Relaxed structures: Al0.5625Ga0.4375Sb/In0.0625Al0.8125Ga0.125As0.1875Sb0.8125 on GaSb(001)

Each layer is strained to the substrate's lattice, and an alloy is one quasirandom cell.

Bulk In0.0625Al0.8125Ga0.125As0.1875Sb0.8125, strained in its (001) plane (13 Al, 3 As, 2 Ga, 1 In and 13 Sb atoms), relaxed in r2SCAN+rVV10:
32
Lattice="8.6394 0 0 0 8.6394 0 0 0 12.1242" pbc="T T T"
In 0.022 4.423 0.643
Al 4.304 4.323 0.726
Al 0.102 8.54 0.747
Al 4.216 8.627 0.842
As 2.136 8.614 2.239
Sb 6.503 8.619 2.237
Sb 2.225 4.327 2.328
Sb 6.42 4.329 2.323
Al 2.152 2.031 3.7
Al 2.165 6.594 3.716
Al 6.483 2.118 3.816
Al 6.468 6.513 3.838
Sb 0.036 2.126 5.315
Sb 4.28 2.11 5.33
Sb 0.037 6.51 5.312
Sb 4.275 6.527 5.323
Ga 0.024 4.322 6.799
Al 4.298 4.338 6.824
Al 0.11 8.636 6.912
Al 4.205 8.619 6.935
Sb 6.483 8.627 8.332
Sb 2.137 4.341 8.369
Sb 6.508 4.353 8.363
As 2.152 8.618 8.351
Al 2.166 2.044 9.742
Al 2.071 6.598 9.834
Al 6.47 2.137 9.86
Ga 6.57 6.53 9.925
Sb 0.037 2.043 11.303
As 0.039 6.617 11.286
Sb 4.279 2.12 11.365
Sb 4.298 6.513 11.352

A superlattice of the two layers (33 Al, 4 As, 13 Ga, 2 In and 44 Sb atoms), relaxed in r2SCAN:
96
Lattice="8.6394 0 0 0 8.6394 0 0 0 36.7075" pbc="T T T"
Al 0.03 4.315 0.77
Ga 4.295 4.306 0.765
Al 8.638 8.633 0.829
Al 4.325 0.009 0.853
Sb 2.171 4.314 2.338
Sb 6.473 4.31 2.291
Sb 6.486 0.002 2.381
Sb 2.156 8.632 2.375
Al 2.162 2.165 3.898
Ga 6.479 2.183 3.877
Ga 6.475 6.449 3.862
Ga 2.167 6.46 3.882
Sb 4.335 2.167 5.423
Sb 8.626 2.171 5.421
Sb 4.326 6.465 5.406
Sb 8.636 6.461 5.397
Ga 4.325 4.323 6.947
Ga 8.635 4.324 6.943
Al 8.631 8.629 6.948
Al 4.33 8.631 6.954
Sb 2.157 4.319 8.467
Sb 6.484 4.324 8.478
Sb 2.16 8.637 8.493
Sb 6.48 8.624 8.508
Al 2.156 2.173 10.03
Al 6.483 2.167 10.031
Al 2.157 6.465 10.029
Ga 6.479 6.459 10.029
Sb 4.322 2.188 11.572
Sb 8.637 2.17 11.585
Sb 4.33 6.455 11.565
Sb 8.626 6.47 11.572
Ga 4.333 4.326 13.141
Al 8.621 4.327 13.142
Al 4.323 8.638 13.073
Al 8.635 8.634 13.114
Sb 6.458 0.002 14.636
Sb 2.18 8.633 14.623
Sb 2.166 4.336 14.657
Sb 6.468 4.322 14.721
Ga 6.454 2.119 16.215
Al 2.18 2.152 16.169
Ga 2.18 6.496 16.178
Ga 6.455 6.524 16.214
Sb 0.011 2.06 17.682
Sb 0.016 6.583 17.684
Sb 4.304 2.139 17.765
Sb 4.3 6.506 17.763
Al 4.329 4.322 19.272
In 8.622 4.321 19.277
Al 0.109 0.006 19.352
Al 4.211 0.004 19.357
As 2.161 0.009 20.803
Sb 6.481 0.004 20.793
Sb 2.244 4.317 20.877
Sb 6.389 4.318 20.932
Al 2.179 2.045 22.279
Al 2.167 6.599 22.253
Al 6.455 2.111 22.409
Al 6.466 6.531 22.391
Sb 0.037 2.127 23.863
Sb 4.275 2.113 23.931
Sb 0.04 6.517 23.853
Sb 4.271 6.536 23.873
Ga 0.024 4.326 25.342
Al 4.298 4.354 25.387
Al 0.111 8.637 25.458
Al 4.201 8.612 25.503
Sb 2.132 4.345 26.92
Sb 6.511 4.356 26.912
As 2.144 8.615 26.902
Sb 6.487 8.625 26.883
Al 2.162 2.043 28.285
Al 6.472 2.137 28.406
Al 2.067 6.6 28.38
Ga 6.573 6.53 28.474
Sb 0.04 2.041 29.849
As 0.042 6.619 29.831
Sb 4.274 2.116 29.903
Sb 4.293 6.514 29.89
In 0.041 4.425 31.302
Al 4.289 4.322 31.381
Al 0.102 8.536 31.417
Al 4.216 8.624 31.503
Sb 6.421 4.33 32.94
As 2.141 8.605 32.905
Sb 6.498 8.612 32.901
Sb 2.228 4.33 33.007
Al 2.154 2.019 34.359
Al 6.493 2.139 34.438
Al 2.178 6.6 34.402
Al 6.465 6.485 34.477
Sb 4.303 2.121 35.949
Sb 0.026 2.129 35.957
Sb 0.021 6.498 35.962
Sb 4.303 6.511 36.001
